Relaxed structures from a DFT study of Ta(OEt)5 adsorbed on bare Cu(111)

They can include metastable forms and reference structures, such as a clean host or a free molecule. Learned potentials proposed many of the starting structures, and made any amorphous part.

A slab (C10Cu108H25O5Ta), relaxed in vdW-DF2 with the first 54 atoms held:
149
Lattice="13.7917 0 0 -6.8958 11.9439 0 0 0 31.629" pbc="T T F"
Cu 3.065 0 5.271
Cu 7.662 0 5.271
Cu 12.259 0 5.271
Cu 0.766 1.327 5.271
Cu 5.363 1.327 5.271
Cu 9.961 1.327 5.271
Cu -1.533 2.655 5.271
Cu 3.065 2.655 5.271
Cu 7.662 2.655 5.271
Cu 0.767 3.981 5.271
Cu 5.363 3.981 5.271
Cu 9.961 3.981 5.271
Cu -1.533 5.308 5.271
Cu 3.065 5.308 5.271
Cu 7.662 5.308 5.271
Cu -3.831 6.636 5.271
Cu 0.766 6.636 5.271
Cu 5.363 6.636 5.271
Cu -1.533 7.963 5.271
Cu 3.065 7.963 5.271
Cu 7.662 7.963 5.271
Cu -3.831 9.289 5.271
Cu 0.767 9.289 5.271
Cu 5.363 9.289 5.271
Cu -6.13 10.617 5.271
Cu -1.533 10.617 5.271
Cu 3.065 10.617 5.271
Cu 1.533 0 7.439
Cu 6.13 0 7.439
Cu 10.726 0 7.439
Cu -0.766 1.327 7.439
Cu 3.831 1.327 7.439
Cu 8.428 1.327 7.439
Cu 1.533 2.655 7.439
Cu 6.13 2.655 7.439
Cu 10.726 2.655 7.439
Cu -0.766 3.981 7.439
Cu 3.831 3.981 7.439
Cu 8.428 3.981 7.439
Cu -3.065 5.308 7.439
Cu 1.533 5.308 7.439
Cu 6.13 5.308 7.439
Cu -0.767 6.636 7.439
Cu 3.831 6.636 7.439
Cu 8.428 6.636 7.439
Cu -3.065 7.963 7.439
Cu 1.533 7.963 7.439
Cu 6.13 7.963 7.439
Cu -5.363 9.289 7.439
Cu -0.767 9.289 7.439
Cu 3.831 9.289 7.439
Cu -3.065 10.617 7.439
Cu 1.533 10.617 7.439
Cu 6.13 10.617 7.439
Cu 2.282 1.3 9.588
Cu 6.878 1.299 9.588
Cu 11.476 1.297 9.585
Cu -0.014 2.628 9.589
Cu 4.583 2.628 9.588
Cu 9.175 2.621 9.579
Cu 2.282 3.956 9.589
Cu 6.88 3.954 9.588
Cu 11.482 3.959 9.598
Cu -0.021 5.284 9.617
Cu 4.583 5.282 9.588
Cu 9.176 5.285 9.58
Cu -2.312 6.6 9.6
Cu 2.278 6.606 9.593
Cu 6.881 6.61 9.588
Cu -0.014 7.931 9.592
Cu 4.587 7.935 9.583
Cu 9.178 7.939 9.584
Cu -2.316 9.263 9.585
Cu 2.285 9.263 9.582
Cu 6.882 9.264 9.59
Cu -4.614 10.591 9.589
Cu -0.02 10.593 9.583
Cu 4.583 10.589 9.588
Cu -2.317 11.918 9.589
Cu 2.28 11.915 9.587
Cu 6.879 11.916 9.589
Cu 0.742 1.282 11.749
Cu 9.934 1.284 11.746
Cu 3.047 2.611 11.739
Cu 7.632 2.61 11.75
Cu 12.236 2.599 11.731
Cu 9.912 3.934 11.706
Cu 3.049 5.268 11.746
Cu 7.633 5.271 11.748
Cu 9.927 6.604 11.736
Cu -1.56 7.927 11.735
Cu 3.056 7.926 11.723
Cu -3.858 9.252 11.749
Cu 0.744 9.265 11.722
Cu -1.558 10.577 11.748
Cu 3.044 10.58 11.746
Cu 5.339 1.283 11.751
Cu 0.75 3.938 11.75
Cu 5.342 3.94 11.75
Cu -1.564 5.261 11.803
Cu 0.749 6.604 11.777
Cu 5.343 6.595 11.75
Cu 7.637 7.924 11.754
Cu 5.344 9.251 11.75
Cu 7.639 10.577 11.756
Cu -3.856 11.902 11.752
Cu 0.742 11.906 11.753
Cu 5.34 11.9 11.754
H 10.067 4.39 14.222
H 1.088 8.958 14.309
H 3.08 2.792 14.547
O -1.763 4.881 14.62
H 0.624 2.206 14.655
H 3.343 7.903 14.696
H 11.314 2.277 14.798
O 0.812 6.971 14.789
H -3.113 7.342 14.904
H -1.651 9.379 14.861
C 10.753 4.354 15.077
O 0.863 4.172 15.232
C 1.265 8.302 15.17
H -3.305 9.804 15.321
C 2.612 2.493 15.489
C 1.109 2.779 15.457
C 2.748 8.273 15.534
H 2.79 1.423 15.637
C 10.897 2.916 15.58
C -2.411 9.258 15.638
Ta -0.307 5.669 15.694
C -2.749 7.777 15.845
H 3.089 9.284 15.778
H 9.917 2.521 15.864
H 10.345 5.006 15.858
H 0.654 8.665 16.002
H 3.089 3.046 16.301
O -1.603 7.04 16.299
H 0.645 2.487 16.408
H 2.923 7.626 16.397
H 11.554 2.869 16.454
H -3.544 7.676 16.594
H -2.04 9.703 16.564
O -0.022 5.271 17.568
H -2.554 4.816 18.521
H -0.979 6.749 18.673
C -0.608 5.731 18.812
C -1.739 4.798 19.249
H -1.378 3.772 19.346
H 0.197 5.74 19.552
H -2.137 5.118 20.215

The free adsorbate (C10H25O5Ta), relaxed in rev-vdW-DF2:
41
C10H25O5Ta
Ta 0.416 0.275 -0.185
C -3.115 -1.34 0.12
C -2.097 -1.311 -1.008
O -1.31 -0.13 -0.944
H -3.743 -2.241 0.049
H -2.608 -1.347 1.097
H -3.766 -0.456 0.075
H -1.44 -2.198 -0.96
H -2.607 -1.319 -1.987
C 1.606 -3.407 1.551
C 0.438 -2.436 1.466
O 0.586 -1.571 0.365
H 2.551 -2.86 1.679
H 1.676 -4.011 0.635
H 1.479 -4.086 2.407
H 0.376 -1.825 2.387
H -0.512 -2.994 1.368
C -0.995 1.956 2.963
C 0.428 1.886 2.432
O 0.632 0.693 1.687
H -1.717 1.975 2.132
H -1.216 1.083 3.593
H -1.138 2.865 3.566
H 1.149 1.883 3.268
H 0.648 2.762 1.797
C 2.328 -1.595 -2.906
C 2.857 -0.864 -1.684
O 1.969 0.173 -1.286
H 1.37 -2.083 -2.676
H 2.173 -0.895 -3.74
H 3.041 -2.368 -3.228
H 2.99 -1.569 -0.844
H 3.833 -0.398 -1.901
C -0.621 3.942 -2.003
C -0.999 3.047 -0.834
O 0.022 2.114 -0.572
H -1.422 4.669 -2.202
H 0.305 4.493 -1.786
H -0.462 3.341 -2.909
H -1.931 2.492 -1.054
H -1.177 3.657 0.072

The free adsorbate (C10H25O5Ta), relaxed in vdW-DF2:
41
C10H25O5Ta
Ta 0.399 0.279 -0.169
C -3.181 -1.404 0.109
C -2.153 -1.333 -1.023
O -1.364 -0.128 -0.919
H -3.801 -2.299 0.002
H -2.682 -1.444 1.08
H -3.831 -0.527 0.09
H -1.491 -2.205 -1
H -2.653 -1.307 -1.996
C 1.578 -3.489 1.551
C 0.424 -2.484 1.488
O 0.587 -1.6 0.375
H 2.53 -2.968 1.675
H 1.623 -4.08 0.635
H 1.443 -4.168 2.397
H 0.384 -1.882 2.405
H -0.532 -3.013 1.386
C -0.953 2.045 3.039
C 0.47 1.927 2.489
O 0.628 0.708 1.729
H -1.679 2.1 2.224
H -1.197 1.18 3.66
H -1.051 2.948 3.649
H 1.195 1.891 3.307
H 0.71 2.785 1.853
C 2.434 -1.57 -2.949
C 2.904 -0.853 -1.682
O 1.967 0.181 -1.299
H 1.485 -2.081 -2.77
H 2.299 -0.859 -3.765
H 3.174 -2.314 -3.254
H 3.006 -1.561 -0.854
H 3.867 -0.363 -1.847
C -0.67 3.937 -2.075
C -1.022 3.092 -0.848
O 0.016 2.146 -0.577
H -1.465 4.661 -2.274
H 0.262 4.481 -1.911
H -0.55 3.3 -2.952
H -1.955 2.539 -1.014
H -1.155 3.733 0.032
